Relaxed structures: AgAlO2

Biaxial strain was applied to AgAlO2 in the (10-10) plane. Positive strain is tensile. The atoms and the rest of the lattice relaxed, so that the only stress is the imposed one.

AgAlO2 (R-3m), relaxed in TM (VASP):
{"group": "R-3m", "cell": {"a": 2.875, "c": 18.444}, "sites": [["Ag", "3a", 0, 0, 0], ["Al", "3b", 0, 0, 0.5], ["O", "6c", 0, 0, 0.1147]]}

AgAlO2 (R-3m), relaxed in B1WC (VASP):
{"group": "R-3m", "cell": {"a": 2.868, "c": 18.192}, "sites": [["Ag", "3a", 0, 0, 0], ["Al", "3b", 0, 0, 0.5], ["O", "6c", 0, 0, 0.1144]]}

AgAlO2 (R-3m), +0.8% biaxial strain in the (10-10) plane, relaxed in r2SCAN (our DFT code):
{"group": "C2/m", "cell": {"a": 4.969, "b": 2.903, "c": 6.4, "beta": 105.09}, "sites": [["Ag", "2a", 0, 0, 0], ["Al", "2d", 0, 0.5, 0.5], ["O", "4i", 0.1147, 0, 0.3445]]}

AgAlO2 (R-3m), +0.8% biaxial strain in the (10-10) plane, relaxed in PBEsol (our DFT code):
{"group": "C2/m", "cell": {"a": 4.97, "b": 2.905, "c": 6.365, "beta": 105.17}, "sites": [["Ag", "2a", 0, 0, 0], ["Al", "2d", 0, 0.5, 0.5], ["O", "4i", 0.1141, 0, 0.3431]]}

AgAlO2 (R-3m), +0.8% biaxial strain in the (10-10) plane, relaxed in TM (VASP):
{"group": "C2/m", "cell": {"a": 4.959, "b": 2.898, "c": 6.417, "beta": 105.03}, "sites": [["Ag", "2a", 0, 0, 0], ["Al", "2d", 0, 0.5, 0.5], ["O", "4i", 0.1143, 0, 0.3442]]}

AgAlO2 (R-3m), +0.8% biaxial strain in the (10-10) plane, relaxed in r2SCAN+D4 (our DFT code):
{"group": "C2/m", "cell": {"a": 4.951, "b": 2.893, "c": 6.384, "beta": 105.07}, "sites": [["Ag", "2a", 0, 0, 0], ["Al", "2d", 0, 0.5, 0.5], ["O", "4i", 0.1146, 0, 0.3442]]}

AgAlO2 (R-3m), +0.8% biaxial strain in the (10-10) plane, relaxed in HSE06 (our DFT code):
{"group": "C2/m", "cell": {"a": 4.982, "b": 2.911, "c": 6.382, "beta": 105.18}, "sites": [["Ag", "2a", 0, 0, 0], ["Al", "2d", 0, 0.5, 0.5], ["O", "4i", 0.1147, 0, 0.3442]]}

AgAlO2 (R-3m), +0.8% biaxial strain in the (10-10) plane, relaxed in B1WC (VASP):
{"group": "C2/m", "cell": {"a": 4.947, "b": 2.891, "c": 6.333, "beta": 105.17}, "sites": [["Ag", "2a", 0, 0, 0], ["Al", "2d", 0, 0.5, 0.5], ["O", "4i", 0.1142, 0, 0.3432]]}

AgAlO2 (R-3m), +1.6% biaxial strain in the (10-10) plane, relaxed in r2SCAN (our DFT code):
{"group": "C2/m", "cell": {"a": 4.95, "b": 2.926, "c": 6.448, "beta": 105.0}, "sites": [["Ag", "2a", 0, 0, 0], ["Al", "2d", 0, 0.5, 0.5], ["O", "4i", 0.1147, 0, 0.3448]]}

AgAlO2 (R-3m), +1.6% biaxial strain in the (10-10) plane, relaxed in PBEsol (our DFT code):
{"group": "C2/m", "cell": {"a": 4.951, "b": 2.928, "c": 6.413, "beta": 105.09}, "sites": [["Ag", "2a", 0, 0, 0], ["Al", "2d", 0, 0.5, 0.5], ["O", "4i", 0.1139, 0, 0.3433]]}

AgAlO2 (R-3m), +1.6% biaxial strain in the (10-10) plane, relaxed in TM (VASP):
{"group": "C2/m", "cell": {"a": 4.941, "b": 2.921, "c": 6.465, "beta": 104.96}, "sites": [["Ag", "2a", 0, 0, 0], ["Al", "2d", 0, 0.5, 0.5], ["O", "4i", 0.114, 0, 0.3445]]}

AgAlO2 (R-3m), +1.6% biaxial strain in the (10-10) plane, relaxed in r2SCAN+D4 (our DFT code):
{"group": "C2/m", "cell": {"a": 4.933, "b": 2.916, "c": 6.432, "beta": 104.98}, "sites": [["Ag", "2a", 0, 0, 0], ["Al", "2d", 0, 0.5, 0.5], ["O", "4i", 0.1145, 0, 0.3445]]}

AgAlO2 (R-3m), +1.6% biaxial strain in the (10-10) plane, relaxed in HSE06 (our DFT code):
{"group": "C2/m", "cell": {"a": 4.964, "b": 2.934, "c": 6.43, "beta": 105.1}, "sites": [["Ag", "2a", 0, 0, 0], ["Al", "2d", 0, 0.5, 0.5], ["O", "4i", 0.1147, 0, 0.3445]]}

AgAlO2 (R-3m), +1.6% biaxial strain in the (10-10) plane, relaxed in B1WC (VASP):
{"group": "C2/m", "cell": {"a": 4.927, "b": 2.914, "c": 6.38, "beta": 105.07}, "sites": [["Ag", "2a", 0, 0, 0], ["Al", "2d", 0, 0.5, 0.5], ["O", "4i", 0.1141, 0, 0.3434]]}

AgAlO2 (R-3m), +2.4% biaxial strain in the (10-10) plane, relaxed in r2SCAN (our DFT code):
{"group": "C2/m", "cell": {"a": 4.932, "b": 2.949, "c": 6.496, "beta": 104.93}, "sites": [["Ag", "2a", 0, 0, 0], ["Al", "2d", 0, 0.5, 0.5], ["O", "4i", 0.1147, 0, 0.3451]]}

AgAlO2 (R-3m), +2.4% biaxial strain in the (10-10) plane, relaxed in PBEsol (our DFT code):
{"group": "C2/m", "cell": {"a": 4.931, "b": 2.951, "c": 6.461, "beta": 105.01}, "sites": [["Ag", "2a", 0, 0, 0], ["Al", "2d", 0, 0.5, 0.5], ["O", "4i", 0.1138, 0, 0.3436]]}

AgAlO2 (R-3m), +2.4% biaxial strain in the (10-10) plane, relaxed in LDA (VASP):
{"group": "C2/m", "cell": {"a": 4.883, "b": 2.923, "c": 6.393, "beta": 104.9}, "sites": [["Ag", "2a", 0, 0, 0], ["Al", "2d", 0, 0.5, 0.5], ["O", "4i", 0.1135, 0, 0.3428]]}

AgAlO2 (R-3m), +2.4% biaxial strain in the (10-10) plane, relaxed in TM (VASP):
{"group": "C2/m", "cell": {"a": 4.923, "b": 2.944, "c": 6.514, "beta": 104.88}, "sites": [["Ag", "2a", 0, 0, 0], ["Al", "2d", 0, 0.5, 0.5], ["O", "4i", 0.1139, 0, 0.3448]]}

AgAlO2 (R-3m), +2.4% biaxial strain in the (10-10) plane, relaxed in r2SCAN+D4 (our DFT code):
{"group": "C2/m", "cell": {"a": 4.915, "b": 2.938, "c": 6.481, "beta": 104.91}, "sites": [["Ag", "2a", 0, 0, 0], ["Al", "2d", 0, 0.5, 0.5], ["O", "4i", 0.1145, 0, 0.3448]]}

AgAlO2 (R-3m), +2.4% biaxial strain in the (10-10) plane, relaxed in HSE06 (our DFT code):
{"group": "C2/m", "cell": {"a": 4.946, "b": 2.957, "c": 6.479, "beta": 105.03}, "sites": [["Ag", "2a", 0, 0, 0], ["Al", "2d", 0, 0.5, 0.5], ["O", "4i", 0.1148, 0, 0.3448]]}

AgAlO2 (R-3m), +2.4% biaxial strain in the (10-10) plane, relaxed in B1WC (VASP):
{"group": "C2/m", "cell": {"a": 4.909, "b": 2.936, "c": 6.428, "beta": 104.97}, "sites": [["Ag", "2a", 0, 0, 0], ["Al", "2d", 0, 0.5, 0.5], ["O", "4i", 0.1141, 0, 0.3437]]}

AgAlO2 (R-3m), +2.4% biaxial strain in the (10-10) plane, other dimensions held, relaxed in r2SCAN (our DFT code):
{"group": "C2/m", "cell": {"a": 4.988, "b": 2.949, "c": 6.494, "beta": 104.84}, "sites": [["Ag", "2a", 0, 0, 0], ["Al", "2d", 0, 0.5, 0.5], ["O", "4i", 0.1158, 0, 0.3456]]}

AgAlO2 (R-3m), +2.4% biaxial strain in the (10-10) plane, other dimensions held, relaxed in PBEsol (our DFT code):
{"group": "C2/m", "cell": {"a": 4.991, "b": 2.951, "c": 6.459, "beta": 104.93}, "sites": [["Ag", "2a", 0, 0, 0], ["Al", "2d", 0, 0.5, 0.5], ["O", "4i", 0.115, 0, 0.3441]]}

AgAlO2 (R-3m), +2.4% biaxial strain in the (10-10) plane, other dimensions held, relaxed in TM (VASP):
{"group": "C2/m", "cell": {"a": 4.979, "b": 2.944, "c": 6.51, "beta": 104.77}, "sites": [["Ag", "2a", 0, 0, 0], ["Al", "2d", 0, 0.5, 0.5], ["O", "4i", 0.1152, 0, 0.3453]]}

AgAlO2 (R-3m), +2.4% biaxial strain in the (10-10) plane, other dimensions held, relaxed in r2SCAN+D4 (our DFT code):
{"group": "C2/m", "cell": {"a": 4.97, "b": 2.938, "c": 6.478, "beta": 104.82}, "sites": [["Ag", "2a", 0, 0, 0], ["Al", "2d", 0, 0.5, 0.5], ["O", "4i", 0.1156, 0, 0.3452]]}

AgAlO2 (R-3m), +2.4% biaxial strain in the (10-10) plane, other dimensions held, relaxed in HSE06 (our DFT code):
{"group": "C2/m", "cell": {"a": 5.002, "b": 2.957, "c": 6.475, "beta": 104.92}, "sites": [["Ag", "2a", 0, 0, 0], ["Al", "2d", 0, 0.5, 0.5], ["O", "4i", 0.1158, 0, 0.3452]]}

AgAlO2 (R-3m), +2.4% biaxial strain in the (10-10) plane, other dimensions held, relaxed in B1WC (VASP):
{"group": "C2/m", "cell": {"a": 4.967, "b": 2.936, "c": 6.426, "beta": 104.93}, "sites": [["Ag", "2a", 0, 0, 0], ["Al", "2d", 0, 0.5, 0.5], ["O", "4i", 0.1151, 0, 0.3441]]}
